Relaxed structures from a DFT study of these cases:
- isopropoxodimethylaluminium adsorbed on a full inhibitor layer of (dimethylamino)trimethylsilane (bound by SiMe3(NMe2) → SiC5H14N* + ½ H2; 2.0 per nm²) on bare W(110)
- the reaction AlMe2(OiPr) → AlMe(OiPr)* + Me* (AlMe2(OiPr) = isopropoxodimethylaluminium) at a full inhibitor layer of (dimethylamino)trimethylsilane (bound by SiMe3(NMe2) → SiC5H14N* + ½ H2; 2.0 per nm²) on bare W(110)
- the reaction AlMe2(OiPr) → AlC4H10O* + CH3* (AlMe2(OiPr) = isopropoxodimethylaluminium) at a full inhibitor layer of (dimethylamino)trimethylsilane (bound by SiMe3(NMe2) → SiC5H14N* + ½ H2; 2.0 per nm²) on bare W(110)
- the reaction [C5H14NSi]* + AlMe2(OiPr) → Me* + [C5H14NSi]AlMe(OiPr)* (AlMe2(OiPr) = isopropoxodimethylaluminium) at a full inhibitor layer of (dimethylamino)trimethylsilane (bound by SiMe3(NMe2) → SiC5H14N* + ½ H2; 2.0 per nm²) on bare W(110)
- isopropoxodimethylaluminium adsorbed on a full inhibitor layer of (dimethylamino)trimethylsilane (bound by SiMe3(NMe2) → SiC5H14N* + ½ H2; 2.0 per nm²), less one molecule per cell, on bare W(110)
- the reaction AlMe2(OiPr) → AlC4H10O* + CH3* (AlMe2(OiPr) = isopropoxodimethylaluminium) at a full inhibitor layer of (dimethylamino)trimethylsilane (bound by SiMe3(NMe2) → SiC5H14N* + ½ H2; 2.0 per nm²), less one molecule per cell, on bare W(110)

They can include metastable forms and reference structures, such as a clean host or a free molecule. Learned potentials proposed many of the starting structures, and made any amorphous part.

A slab (AlC20H55N3OSi3W84), relaxed in r2SCAN+rVV10 with the first 42 atoms held:
167
Lattice="12.9382 0 0 -5.9863 11.47 0 0 0 30" pbc="T T F"
W 3.862 0.273 6
W 11.586 0.819 6
W 6.373 1.365 6
W 1.159 1.912 6
W 8.883 2.458 6
W 3.669 3.004 6
W -1.545 3.55 6
W 6.179 4.096 6
W 0.965 4.643 6
W 8.69 5.189 6
W 3.476 5.735 6
W -1.738 6.281 6
W 5.986 6.827 6
W 0.772 7.374 6
W 8.497 7.92 6
W 3.283 8.466 6
W -1.931 9.012 6
W 5.793 9.558 6
W 0.579 10.104 6
W -4.635 10.651 6
W 3.09 11.197 6
W 0 0 8.235
W 7.724 0.546 8.235
W 2.51 1.092 8.235
W 10.235 1.639 8.235
W 5.021 2.185 8.235
W -0.193 2.731 8.235
W 7.531 3.277 8.235
W 2.317 3.823 8.235
W 10.042 4.37 8.235
W 4.828 4.916 8.235
W -0.386 5.462 8.235
W 7.338 6.008 8.235
W 2.124 6.554 8.235
W -3.09 7.101 8.235
W 4.635 7.647 8.235
W -0.579 8.193 8.235
W 7.145 8.739 8.235
W 1.931 9.285 8.235
W -3.283 9.832 8.235
W 4.441 10.378 8.235
W -0.772 10.924 8.235
W 5.806 9.547 10.445
W 3.866 0.269 10.477
W 11.583 0.822 10.467
W 6.367 1.377 10.465
W 1.168 1.917 10.477
W 8.882 2.458 10.487
W 3.671 2.985 10.466
W -1.54 3.553 10.464
W 6.185 4.115 10.472
W 0.956 4.642 10.47
W 8.686 5.183 10.488
W 3.474 5.727 10.46
W -1.744 6.269 10.482
W 5.984 6.831 10.468
W 0.774 7.386 10.483
W 8.491 7.908 10.477
W 3.281 8.472 10.476
W -1.932 9.016 10.469
W 0.581 10.11 10.489
W -4.623 10.669 10.479
W 3.071 11.184 10.473
W 0.025 0.031 12.612
W 10.267 1.645 12.615
W 5.058 2.176 12.597
W 2.302 3.869 12.613
W 4.792 4.924 12.608
W 2.132 6.586 12.617
W -3.103 7.084 12.625
W 4.6 7.67 12.599
W -0.585 8.185 12.627
W 7.134 8.772 12.608
W -3.275 9.825 12.618
W 4.441 10.358 12.616
W -0.748 10.916 12.627
W 7.762 0.506 12.671
W -0.195 2.705 12.661
W 7.552 3.257 12.663
W 9.989 4.375 12.725
W -0.398 5.457 12.654
W 7.306 6.058 12.733
W 2.505 1.096 12.775
W 1.893 9.232 12.819
C 9.392 0.263 14.313
C 0.71 3.701 14.443
H 4.216 10.898 14.504
C 8.935 3.78 14.643
H 1.783 4.131 14.551
H 7.894 3.306 14.71
H 9.943 1.121 14.779
H 0.156 4.53 14.94
H 5.09 5.801 15.128
N 7.188 6.09 15.111
H -2.803 7.296 15.137
N 2.468 1.386 15.173
H 4.549 1.742 15.197
H 9.523 3.03 15.19
N 1.977 9.287 15.206
H 6.172 7.932 15.301
H 7.938 8.07 15.289
H 12.33 0.256 15.354
H 3.573 3.198 15.369
H 6.035 4.315 15.361
H 2.818 7.358 15.408
H 4.001 8.674 15.393
H -0.137 9.438 15.435
H 5.922 0.274 15.49
H 0.512 7.799 15.502
H -4.286 10.901 15.495
H -2.528 11.031 15.545
Si 0.933 2.254 15.62
C 5.988 5.377 15.607
C 7.101 7.469 15.65
C 3.644 2.15 15.66
Si 8.69 5.272 15.72
Si 2.312 11.018 15.671
C 2.527 0.056 15.833
C 3.016 8.376 15.759
C 0.692 8.835 15.805
C -2.891 6.536 15.927
H -1.925 6.029 15.964
C -0.415 1.049 16.082
C 6.739 0.421 16.193
H 6.932 1.498 16.238
H 11.595 1.617 16.199
H 5.89 5.501 16.691
H 7.1 7.463 16.75
H 3.741 2.068 16.75
H 2.499 0.161 16.928
H -3.031 7.069 16.874
H 3.001 8.381 16.855
H 0.735 8.883 16.902
H -0.18 0.594 17.051
H 4.367 10.605 17.071
H 6.437 0.081 17.189
H 1.968 3.915 17.203
C 3.368 11.015 17.228
C 1.255 3.09 17.308
H -0.016 6.272 17.409
H 7.621 3.844 17.501
C 8.35 4.657 17.472
H 9.469 0.583 17.56
H 0.272 3.474 17.611
H 4.616 4.235 17.881
H 9.287 4.27 17.887
H 2.896 10.464 18.046
H 1.607 2.392 18.072
H 8.005 5.447 18.146
H 4.99 6.825 18.227
C -0.254 6.032 18.45
H -1.206 5.493 18.453
C 4.578 4.164 18.971
O 2.743 5.726 18.983
H -0.429 6.987 18.956
H 3.949 3.309 19.232
H 5.588 3.972 19.342
Al 1.203 5.045 19.28
C 4.911 6.646 19.302
C 4.006 5.45 19.553
H 5.911 6.482 19.709
H 4.488 7.542 19.759
H 0.127 3.13 20.614
H 3.901 5.316 20.642
C 1.001 3.774 20.748
H 1.871 3.124 20.87
H 0.861 4.294 21.702

A slab (AlC20H55N3OSi3W84), relaxed in r2SCAN+rVV10 with the first 42 atoms held:
167
Lattice="12.9382 0 0 -5.9863 11.47 0 0 0 30" pbc="T T F"
W 3.862 0.273 6
W 11.586 0.819 6
W 6.373 1.365 6
W 1.159 1.912 6
W 8.883 2.458 6
W 3.669 3.004 6
W -1.545 3.55 6
W 6.179 4.096 6
W 0.965 4.643 6
W 8.69 5.189 6
W 3.476 5.735 6
W -1.738 6.281 6
W 5.986 6.827 6
W 0.772 7.374 6
W 8.497 7.92 6
W 3.283 8.466 6
W -1.931 9.012 6
W 5.793 9.558 6
W 0.579 10.104 6
W -4.635 10.651 6
W 3.09 11.197 6
W 0 0 8.235
W 7.724 0.546 8.235
W 2.51 1.092 8.235
W 10.235 1.639 8.235
W 5.021 2.185 8.235
W -0.193 2.731 8.235
W 7.531 3.277 8.235
W 2.317 3.823 8.235
W 10.042 4.37 8.235
W 4.828 4.916 8.235
W -0.386 5.462 8.235
W 7.338 6.008 8.235
W 2.124 6.554 8.235
W -3.09 7.101 8.235
W 4.635 7.647 8.235
W -0.579 8.193 8.235
W 7.145 8.739 8.235
W 1.931 9.285 8.235
W -3.283 9.832 8.235
W 4.441 10.378 8.235
W -0.772 10.924 8.235
W 5.806 9.547 10.445
W 3.866 0.269 10.478
W 11.583 0.821 10.468
W 6.367 1.377 10.466
W 1.168 1.917 10.476
W 8.882 2.458 10.487
W 3.671 2.984 10.465
W -1.54 3.553 10.465
W 6.186 4.115 10.472
W 0.956 4.643 10.47
W 8.686 5.183 10.486
W 3.475 5.728 10.46
W -1.745 6.267 10.48
W 5.984 6.832 10.467
W 0.773 7.385 10.483
W 8.491 7.907 10.477
W 3.282 8.472 10.477
W -1.932 9.016 10.469
W 0.582 10.11 10.489
W -4.622 10.67 10.479
W 3.07 11.184 10.473
W 0.025 0.031 12.612
W 10.264 1.644 12.616
W 5.056 2.176 12.6
W 2.306 3.871 12.611
W 4.793 4.925 12.605
W 2.135 6.589 12.617
W -3.102 7.082 12.622
W 4.601 7.671 12.602
W -0.586 8.18 12.622
W 7.136 8.773 12.606
W -3.275 9.826 12.618
W 4.437 10.356 12.618
W -0.752 10.92 12.628
W 7.759 0.506 12.671
W -0.197 2.703 12.658
W 7.551 3.258 12.663
W 9.991 4.374 12.723
W -0.394 5.451 12.659
W 7.305 6.059 12.733
W 2.501 1.099 12.779
W 1.886 9.232 12.818
C 9.39 0.256 14.314
C 0.702 3.733 14.426
H 1.781 4.147 14.54
H 4.215 10.892 14.504
C 8.939 3.786 14.642
H 7.892 3.325 14.709
H 9.938 1.114 14.784
H 0.161 4.572 14.923
N 7.203 6.103 15.109
H -2.798 7.321 15.116
N 2.44 1.403 15.177
H 4.525 1.736 15.218
H 9.519 3.033 15.19
H 5.106 5.827 15.171
N 1.921 9.295 15.206
H 6.181 7.939 15.315
H 7.945 8.09 15.262
H 12.302 0.294 15.354
H 3.566 3.203 15.383
H 6.044 4.333 15.364
H 2.67 7.33 15.41
H 3.912 8.588 15.447
H -0.189 9.537 15.408
H 5.933 0.322 15.531
H 0.389 7.871 15.473
H -4.323 10.918 15.483
Si 0.909 2.288 15.613
C 6.01 5.392 15.625
C 7.121 7.484 15.644
H -2.567 11.054 15.596
C 3.62 2.154 15.673
Si 8.709 5.287 15.71
Si 2.311 11.015 15.674
C 2.476 0.077 15.846
C 2.904 8.335 15.779
C 0.609 8.898 15.784
H -1.905 6.051 15.923
C -2.873 6.555 15.902
C -0.448 1.093 16.077
C 6.772 0.471 16.208
H 6.992 1.543 16.21
H 11.563 1.665 16.179
H 5.943 5.501 16.711
H 7.144 7.482 16.744
H 3.707 2.07 16.764
H 2.41 0.187 16.939
H -3.002 7.082 16.854
H 2.855 8.327 16.874
H 0.64 8.935 16.882
H -0.225 0.646 17.052
H 4.365 10.519 17.052
H 6.486 0.174 17.223
H 1.928 3.974 17.186
C 3.383 10.965 17.219
C 1.226 3.141 17.293
H 7.662 3.869 17.512
C 8.389 4.683 17.47
H -0.147 6.362 17.458
H 9.527 0.525 17.557
H 0.241 3.52 17.595
H 4.427 4.374 17.776
H 9.331 4.301 17.877
H 4.804 6.981 17.971
H 2.897 10.428 18.038
H 1.583 2.454 18.064
H 8.052 5.478 18.142
H -1.296 5.455 18.443
C -0.385 6.058 18.481
C 4.472 4.356 18.868
O 2.624 5.901 18.937
H -0.636 6.975 19.026
C 4.797 6.854 19.056
H 3.874 3.51 19.216
H 5.508 4.189 19.171
Al 1.131 5.149 19.291
C 3.928 5.663 19.427
H 5.825 6.721 19.403
H 4.395 7.767 19.499
H 3.902 5.582 20.526
H 0.184 3.166 20.62
C 1.02 3.858 20.752
H 1.927 3.258 20.866
H 0.857 4.364 21.71

A slab (C15H42N3Si3W84), relaxed in r2SCAN+rVV10 with the first 42 atoms held:
147
Lattice="12.9382 0 0 -5.9863 11.47 0 0 0 25" pbc="T T F"
W 3.862 0.273 6
W 11.586 0.819 6
W 6.373 1.365 6
W 1.159 1.912 6
W 8.883 2.458 6
W 3.669 3.004 6
W -1.545 3.55 6
W 6.179 4.096 6
W 0.965 4.643 6
W 8.69 5.189 6
W 3.476 5.735 6
W -1.738 6.281 6
W 5.986 6.827 6
W 0.772 7.374 6
W 8.497 7.92 6
W 3.283 8.466 6
W -1.931 9.012 6
W 5.793 9.558 6
W 0.579 10.104 6
W -4.635 10.651 6
W 3.09 11.197 6
W 0 0 8.235
W 7.724 0.546 8.235
W 2.51 1.092 8.235
W 10.235 1.639 8.235
W 5.021 2.185 8.235
W -0.193 2.731 8.235
W 7.531 3.277 8.235
W 2.317 3.823 8.235
W 10.042 4.37 8.235
W 4.828 4.916 8.235
W -0.386 5.462 8.235
W 7.338 6.008 8.235
W 2.124 6.554 8.235
W -3.09 7.101 8.235
W 4.635 7.647 8.235
W -0.579 8.193 8.235
W 7.145 8.739 8.235
W 1.931 9.285 8.235
W -3.283 9.832 8.235
W 4.441 10.378 8.235
W -0.772 10.924 8.235
W 5.806 9.547 10.444
W 3.866 0.268 10.478
W 11.583 0.822 10.466
W 6.366 1.377 10.465
W 1.168 1.916 10.476
W 8.882 2.459 10.487
W 3.671 2.984 10.464
W -1.54 3.554 10.467
W 6.186 4.115 10.472
W 0.956 4.642 10.468
W 8.686 5.183 10.49
W 3.476 5.727 10.458
W -1.744 6.267 10.48
W 5.985 6.831 10.469
W 0.773 7.385 10.483
W 8.491 7.907 10.477
W 3.282 8.472 10.477
W -1.932 9.016 10.469
W 0.581 10.11 10.49
W -4.622 10.67 10.479
W 3.07 11.184 10.473
W 0.022 0.029 12.609
W 10.264 1.646 12.613
W 5.053 2.176 12.598
W 2.304 3.869 12.608
W 4.794 4.925 12.604
W 2.136 6.587 12.613
W -3.102 7.082 12.622
W 4.603 7.671 12.602
W -0.588 8.18 12.625
W 7.136 8.771 12.606
W -3.274 9.826 12.619
W 4.439 10.359 12.616
W -0.75 10.918 12.629
W 7.759 0.505 12.668
W -0.198 2.706 12.659
W 7.55 3.258 12.663
W 9.987 4.377 12.733
W -0.395 5.452 12.662
W 7.309 6.059 12.741
W 2.498 1.099 12.778
W 1.889 9.228 12.817
C 9.387 0.265 14.309
C 0.711 3.737 14.424
H 1.79 4.154 14.534
H 4.206 10.897 14.504
C 8.93 3.772 14.648
H 7.888 3.296 14.707
H 9.939 1.12 14.778
H 0.171 4.583 14.912
H 5.099 5.851 15.146
N 7.199 6.092 15.145
N 2.435 1.411 15.175
H 4.525 1.707 15.188
H 9.517 3.016 15.187
H -2.702 7.203 15.228
N 1.961 9.295 15.208
H 6.229 7.961 15.31
H 7.997 8.053 15.314
H 12.301 0.352 15.359
H 3.592 3.191 15.361
H 6.005 4.346 15.383
H 2.799 7.37 15.415
H 3.985 8.68 15.414
H -0.157 9.425 15.402
H 5.874 0.217 15.513
H 0.513 7.8 15.541
H -4.357 10.941 15.494
C 5.979 5.407 15.636
H -2.598 11.044 15.589
C 3.634 2.142 15.653
Si 0.928 2.328 15.655
C 7.143 7.476 15.672
Si 2.29 11.032 15.657
C 2.457 0.085 15.847
Si 8.684 5.243 15.753
C 2.996 8.388 15.769
C 0.675 8.849 15.806
C -2.868 6.467 16.024
C -0.451 1.145 16.089
H 6.876 1.514 16.13
H -1.928 5.917 16.124
C 6.713 0.433 16.171
H 11.566 1.728 16.179
H 3.734 2.061 16.744
H 5.871 5.526 16.722
H 7.129 7.479 16.772
H 2.404 0.201 16.939
H 2.973 8.401 16.866
H 0.7 8.942 16.901
H -3.046 7.014 16.956
H -0.248 0.692 17.065
H 4.331 10.608 17.081
H 6.454 0.159 17.2
H 2.028 3.974 17.22
C 3.338 11.038 17.221
C 1.284 3.179 17.301
H 9.458 0.609 17.533
H 7.572 3.8 17.5
C 8.316 4.6 17.49
H 0.352 3.639 17.647
H 9.242 4.191 17.906
H 2.848 10.516 18.047
H 1.608 2.484 18.081
H 7.981 5.385 18.174

A slab (AlC20H55N3OSi3W84), relaxed in r2SCAN+rVV10 with the first 42 atoms held:
167
Lattice="12.9382 0 0 -5.9863 11.47 0 0 0 30" pbc="T T F"
W 3.862 0.273 6
W 11.586 0.819 6
W 6.373 1.365 6
W 1.159 1.912 6
W 8.883 2.458 6
W 3.669 3.004 6
W -1.545 3.55 6
W 6.179 4.096 6
W 0.965 4.643 6
W 8.69 5.189 6
W 3.476 5.735 6
W -1.738 6.281 6
W 5.986 6.827 6
W 0.772 7.374 6
W 8.497 7.92 6
W 3.283 8.466 6
W -1.931 9.012 6
W 5.793 9.558 6
W 0.579 10.104 6
W -4.635 10.651 6
W 3.09 11.197 6
W 0 0 8.235
W 7.724 0.546 8.235
W 2.51 1.092 8.235
W 10.235 1.639 8.235
W 5.021 2.185 8.235
W -0.193 2.731 8.235
W 7.531 3.277 8.235
W 2.317 3.823 8.235
W 10.042 4.37 8.235
W 4.828 4.916 8.235
W -0.386 5.462 8.235
W 7.338 6.008 8.235
W 2.124 6.554 8.235
W -3.09 7.101 8.235
W 4.635 7.647 8.235
W -0.579 8.193 8.235
W 7.145 8.739 8.235
W 1.931 9.285 8.235
W -3.283 9.832 8.235
W 4.441 10.378 8.235
W -0.772 10.924 8.235
W 3.87 0.275 10.467
W 11.593 0.828 10.473
W 6.366 1.366 10.479
W 1.166 1.915 10.476
W 8.881 2.463 10.49
W 3.669 2.985 10.474
W -1.541 3.561 10.46
W 6.183 4.108 10.479
W 0.968 4.633 10.479
W 8.682 5.184 10.482
W 3.484 5.722 10.468
W -1.749 6.276 10.48
W 5.983 6.828 10.462
W 0.763 7.353 10.458
W 8.483 7.907 10.471
W 3.275 8.465 10.466
W -1.94 9.026 10.463
W 5.797 9.547 10.459
W 0.584 10.104 10.481
W -4.628 10.669 10.477
W 3.085 11.207 10.463
W 0.017 0.034 12.628
W 10.3 1.675 12.61
W 5.092 2.153 12.628
W 4.809 4.884 12.594
W -3.133 7.097 12.617
W 4.578 7.69 12.644
W 7.1 8.771 12.611
W 1.935 9.276 12.581
W -3.304 9.822 12.59
W 4.413 10.387 12.643
W 7.8 0.526 12.733
W 2.553 1.068 12.723
W -0.172 2.734 12.689
W 7.557 3.264 12.659
W 2.3 3.848 12.655
W 10 4.403 12.727
W -0.433 5.494 12.673
W 7.289 6.062 12.724
W 2.159 6.546 12.697
W -0.619 8.217 12.689
W -0.698 10.893 12.667
C 9.411 0.408 14.391
H 10.196 1.243 14.558
C 0.814 3.333 14.593
C 8.915 3.845 14.63
C 3.129 7.439 14.584
H 4.248 7.764 14.583
H -0.534 10.529 14.612
H 4.083 10.937 14.563
H 7.873 3.373 14.689
H 1.864 3.779 14.692
Al 0.496 6.991 14.699
C -0.387 9.377 14.666
H 6.699 11.102 14.815
N 2.601 1.083 15.109
H 0.233 4.108 15.12
H 5.064 5.699 15.069
N 7.141 6.101 15.128
H -2.857 7.339 15.124
H 2.726 8.329 15.093
H 4.652 1.555 15.17
H 9.5 3.086 15.154
H 0.553 9.403 15.24
H -3.947 10.503 15.186
H 3.164 6.635 15.329
H 7.851 8.094 15.288
H 6.068 4.284 15.412
H 6.091 7.922 15.352
H -1.182 9.095 15.368
H 3.59 2.941 15.452
H -2.23 10.839 15.485
C 12.735 0.37 15.646
Si 1.014 1.782 15.608
C 5.957 5.35 15.608
C 3.723 1.88 15.656
Si 8.655 5.313 15.735
C 7.035 7.476 15.671
C -3.242 11.189 15.667
H 11.732 0.766 15.771
H 6.86 2.008 15.946
C -2.975 6.623 15.95
H 6.248 0.369 16.009
H -1.998 6.153 16.085
Si 8.719 0.398 16.18
H 4.764 9.846 16.174
C 6.993 1.041 16.432
O 0.532 7.032 16.409
H 6.975 11.228 16.528
H 3.825 1.719 16.738
H 5.796 5.513 16.682
N 2.765 10.219 16.743
H 7.067 7.47 16.77
H -3.416 11.185 16.753
H 10.271 2.313 16.865
H 2.525 5.265 16.939
H -3.2 7.202 16.853
H 3.965 8.518 17.014
C 4.063 9.609 16.979
H 0.081 5.142 17.103
C 9.846 1.413 17.314
C 1.124 2.254 17.428
C 0.575 6.069 17.439
H 6.796 1.158 17.502
H 7.659 3.864 17.547
C 8.334 4.72 17.496
H 1.842 3.052 17.617
H 0.822 10.196 17.564
H 10.679 0.811 17.684
H 0.143 2.613 17.757
C 2.02 5.736 17.787
H 1.736 8.717 17.766
C 1.818 9.805 17.769
H 9.285 4.413 17.94
H 4.516 9.931 17.932
H 2.561 6.651 18.041
H 1.381 1.402 18.064
H 7.929 5.515 18.13
H 9.266 1.732 18.185
H -1.202 6.865 18.366
H 2.073 5.057 18.641
C -0.183 6.596 18.648
H 2.119 10.13 18.779
H 0.307 7.486 19.048
H -0.227 5.841 19.437

A slab (AlC20H55N3OSi3W84), relaxed in r2SCAN+rVV10 with the first 42 atoms held:
167
Lattice="12.9382 0 0 -5.9863 11.47 0 0 0 30" pbc="T T F"
W 3.862 0.273 6
W 11.586 0.819 6
W 6.373 1.365 6
W 1.159 1.912 6
W 8.883 2.458 6
W 3.669 3.004 6
W -1.545 3.55 6
W 6.179 4.096 6
W 0.965 4.643 6
W 8.69 5.189 6
W 3.476 5.735 6
W -1.738 6.281 6
W 5.986 6.827 6
W 0.772 7.374 6
W 8.497 7.92 6
W 3.283 8.466 6
W -1.931 9.012 6
W 5.793 9.558 6
W 0.579 10.104 6
W -4.635 10.651 6
W 3.09 11.197 6
W 0 0 8.235
W 7.724 0.546 8.235
W 2.51 1.092 8.235
W 10.235 1.639 8.235
W 5.021 2.185 8.235
W -0.193 2.731 8.235
W 7.531 3.277 8.235
W 2.317 3.823 8.235
W 10.042 4.37 8.235
W 4.828 4.916 8.235
W -0.386 5.462 8.235
W 7.338 6.008 8.235
W 2.124 6.554 8.235
W -3.09 7.101 8.235
W 4.635 7.647 8.235
W -0.579 8.193 8.235
W 7.145 8.739 8.235
W 1.931 9.285 8.235
W -3.283 9.832 8.235
W 4.441 10.378 8.235
W -0.772 10.924 8.235
W 3.866 0.275 10.456
W 11.594 0.829 10.477
W 6.369 1.372 10.467
W 1.163 1.916 10.477
W 8.883 2.462 10.492
W 3.669 2.987 10.476
W -1.544 3.559 10.458
W 6.179 4.108 10.475
W 0.969 4.635 10.486
W 8.681 5.187 10.482
W 3.466 5.715 10.47
W -1.753 6.275 10.477
W 5.977 6.826 10.461
W 0.767 7.368 10.484
W 8.485 7.91 10.469
W 3.281 8.46 10.464
W -1.934 9.023 10.466
W 5.797 9.559 10.451
W 0.592 10.107 10.479
W -4.629 10.667 10.474
W 3.085 11.2 10.478
W 0.021 0.02 12.629
W 10.311 1.675 12.619
W 5.099 2.157 12.617
W 4.8 4.892 12.609
W -3.124 7.103 12.634
W 4.604 7.68 12.566
W 7.116 8.776 12.602
W -3.288 9.809 12.598
W -0.691 10.911 12.621
W 7.819 0.575 12.728
W 2.567 1.051 12.708
W -0.162 2.726 12.706
W 7.561 3.266 12.662
W 2.301 3.825 12.659
W 10.005 4.404 12.73
W -0.444 5.504 12.653
W 7.274 6.062 12.7
W 2.141 6.532 12.731
W -0.597 8.198 12.687
W 1.89 9.271 12.655
W 4.39 10.368 12.651
C 9.415 0.412 14.406
C 0.125 9.506 14.411
H 10.2 1.241 14.578
C 0.876 3.229 14.638
C 8.895 3.905 14.642
H -0.256 10.585 14.565
H 4.079 10.931 14.565
H 7.896 3.354 14.705
H 1.913 3.703 14.72
H 3.435 6.955 14.659
H 1.202 9.617 14.734
Al 0.504 6.677 14.843
H 6.742 11.039 14.802
H 4.944 5.499 14.934
H -3.213 7.538 14.946
N 2.681 0.977 15.089
H 4.727 1.477 15.091
N 6.986 6.059 15.069
H 9.529 3.197 15.183
H 0.27 3.977 15.177
C 2.497 6.881 15.228
H 7.468 8.126 15.195
H -3.89 10.403 15.154
H 6.052 4.162 15.332
H 5.735 7.751 15.251
H -0.351 9.002 15.271
H -2.15 10.699 15.339
H 3.651 2.837 15.456
C 5.853 5.218 15.505
C -0.144 0.293 15.645
Si 1.108 1.674 15.632
C 3.809 1.772 15.62
C 6.724 7.421 15.582
C -3.141 11.067 15.603
Si 8.552 5.398 15.692
H 11.801 0.715 15.772
C -3.226 6.84 15.805
H 2.413 7.834 15.757
H 2.649 6.065 15.942
H 6.891 1.999 16.024
H -2.194 6.532 15.96
H 6.265 0.363 16.074
Si 8.748 0.383 16.207
H 4.809 9.869 16.207
O -0.107 6.868 16.443
C 7.024 1.022 16.491
H 7.014 11.127 16.515
H 5.622 5.385 16.566
H 3.955 1.579 16.691
H 6.75 7.442 16.682
H -3.526 7.455 16.663
H -3.246 11.038 16.697
N 2.8 10.199 16.756
H 10.281 2.315 16.856
H 4.019 8.505 16.992
C 4.102 9.597 16.995
C 9.884 1.409 17.32
H 1.449 4.925 17.425
C 1.268 2.084 17.465
C 8.291 4.846 17.475
H -1 5.322 17.454
H 0.827 10.104 17.488
H 6.845 1.121 17.566
H 7.653 3.963 17.559
C -0.306 6.163 17.641
H 10.736 0.822 17.67
H 2.039 2.824 17.682
H 1.761 8.63 17.679
C 1.821 9.722 17.719
H 0.317 2.493 17.822
H 9.263 4.586 17.907
H 4.535 9.896 17.964
H 1.477 1.192 18.062
H 7.867 5.637 18.1
H 9.32 1.721 18.203
C 1 5.586 18.166
H -1.87 7.511 18.277
H 1.707 6.391 18.384
C -0.944 7.088 18.667
H 2.069 10.005 18.756
H -0.263 7.91 18.9
H 0.835 5.01 19.079
H -1.167 6.549 19.591

A slab (AlC20H55N3OSi3W84), relaxed in r2SCAN+rVV10 with the first 42 atoms held:
167
Lattice="12.9382 0 0 -5.9863 11.47 0 0 0 30" pbc="T T F"
W 3.862 0.273 6
W 11.586 0.819 6
W 6.373 1.365 6
W 1.159 1.912 6
W 8.883 2.458 6
W 3.669 3.004 6
W -1.545 3.55 6
W 6.179 4.096 6
W 0.965 4.643 6
W 8.69 5.189 6
W 3.476 5.735 6
W -1.738 6.281 6
W 5.986 6.827 6
W 0.772 7.374 6
W 8.497 7.92 6
W 3.283 8.466 6
W -1.931 9.012 6
W 5.793 9.558 6
W 0.579 10.104 6
W -4.635 10.651 6
W 3.09 11.197 6
W 0 0 8.235
W 7.724 0.546 8.235
W 2.51 1.092 8.235
W 10.235 1.639 8.235
W 5.021 2.185 8.235
W -0.193 2.731 8.235
W 7.531 3.277 8.235
W 2.317 3.823 8.235
W 10.042 4.37 8.235
W 4.828 4.916 8.235
W -0.386 5.462 8.235
W 7.338 6.008 8.235
W 2.124 6.554 8.235
W -3.09 7.101 8.235
W 4.635 7.647 8.235
W -0.579 8.193 8.235
W 7.145 8.739 8.235
W 1.931 9.285 8.235
W -3.283 9.832 8.235
W 4.441 10.378 8.235
W -0.772 10.924 8.235
W 3.867 0.275 10.458
W 11.595 0.828 10.476
W 6.37 1.371 10.467
W 1.165 1.916 10.476
W 8.882 2.463 10.491
W 3.67 2.987 10.477
W -1.544 3.557 10.456
W 6.177 4.109 10.475
W 0.969 4.635 10.484
W 8.68 5.186 10.481
W 3.465 5.717 10.474
W -1.755 6.274 10.475
W 5.978 6.826 10.461
W 0.769 7.369 10.487
W 8.485 7.91 10.469
W 3.282 8.462 10.465
W -1.932 9.022 10.468
W 5.797 9.559 10.45
W 0.592 10.106 10.48
W -4.627 10.667 10.475
W 3.085 11.2 10.479
W 0.023 0.018 12.624
W 10.312 1.679 12.615
W 5.1 2.156 12.617
W 4.794 4.894 12.615
W -0.449 5.498 12.639
W -3.125 7.103 12.628
W 4.598 7.682 12.565
W 7.116 8.777 12.603
W -3.287 9.806 12.602
W -0.687 10.911 12.622
W 7.822 0.575 12.73
W 2.569 1.049 12.709
W -0.161 2.722 12.704
W 7.558 3.265 12.66
W 2.301 3.825 12.659
W 9.998 4.404 12.733
W 7.271 6.066 12.698
W 2.142 6.538 12.735
W -0.597 8.192 12.69
W 1.892 9.269 12.661
W 4.39 10.37 12.651
C 9.43 0.424 14.406
C 0.138 9.512 14.408
H 10.222 1.254 14.563
C 0.88 3.229 14.626
C 8.872 3.918 14.644
H -0.248 10.58 14.589
H 4.105 10.953 14.554
H 7.888 3.337 14.703
H 1.917 3.704 14.711
H 3.357 6.928 14.75
H 1.203 9.603 14.764
H 4.9 5.483 14.875
Al 0.485 6.6 14.854
H 6.772 11.052 14.855
H -3.196 7.499 15.048
N 2.691 0.978 15.092
H 4.745 1.441 15.107
N 6.939 6.048 15.056
H 9.523 3.22 15.179
H 0.278 3.971 15.177
H 5.679 7.731 15.215
H 7.413 8.114 15.205
H -0.373 8.953 15.212
H -3.891 10.407 15.165
H 6.01 4.148 15.3
C 2.431 6.848 15.335
H -2.149 10.694 15.344
H 3.688 2.827 15.434
C 5.801 5.203 15.464
Si 1.125 1.691 15.639
C 3.827 1.763 15.621
C 6.661 7.405 15.57
C -3.139 11.069 15.609
C -0.118 0.304 15.697
Si 8.49 5.386 15.717
H 11.823 0.714 15.833
H 6.837 1.859 15.872
C -3.295 6.819 15.911
H 2.357 7.798 15.877
H 4.736 9.702 15.876
H 2.584 6.022 16.042
H 6.339 0.216 16.243
Si 8.814 0.43 16.218
H -2.286 6.485 16.158
O -0.259 6.585 16.402
C 7.06 0.994 16.498
H 5.539 5.372 16.517
H 7.057 11.149 16.571
H 3.959 1.589 16.697
H -3.658 7.438 16.742
H 6.659 7.422 16.67
H -3.24 11.041 16.704
H 10.44 2.338 16.758
C 4.242 9.615 16.846
N 2.942 10.267 16.839
H 4.117 8.546 17.051
C 9.927 1.532 17.288
H 6.91 1.272 17.546
C 1.308 2.179 17.45
H 7.517 3.913 17.518
C 8.16 4.795 17.476
H 1.962 3.042 17.593
H -0.45 8.938 17.559
H 4.917 10.023 17.619
C 0.092 6.853 17.737
H 10.697 0.928 17.778
H 0.319 2.449 17.836
H 1.176 7.042 17.81
H 9.115 4.525 17.936
H 1.681 1.361 18.073
H 9.329 1.996 18.077
H 7.714 5.576 18.1
C 2.278 10.034 18.115
H 1.276 10.46 18.12
H 0.311 4.767 18.238
H -1.728 7.903 18.213
C -0.652 8.091 18.219
H 2.185 8.957 18.293
H -1.308 5.422 18.525
C -0.238 5.639 18.592
H 2.839 10.458 18.966
H -0.35 8.364 19.232
H 0.017 5.81 19.64
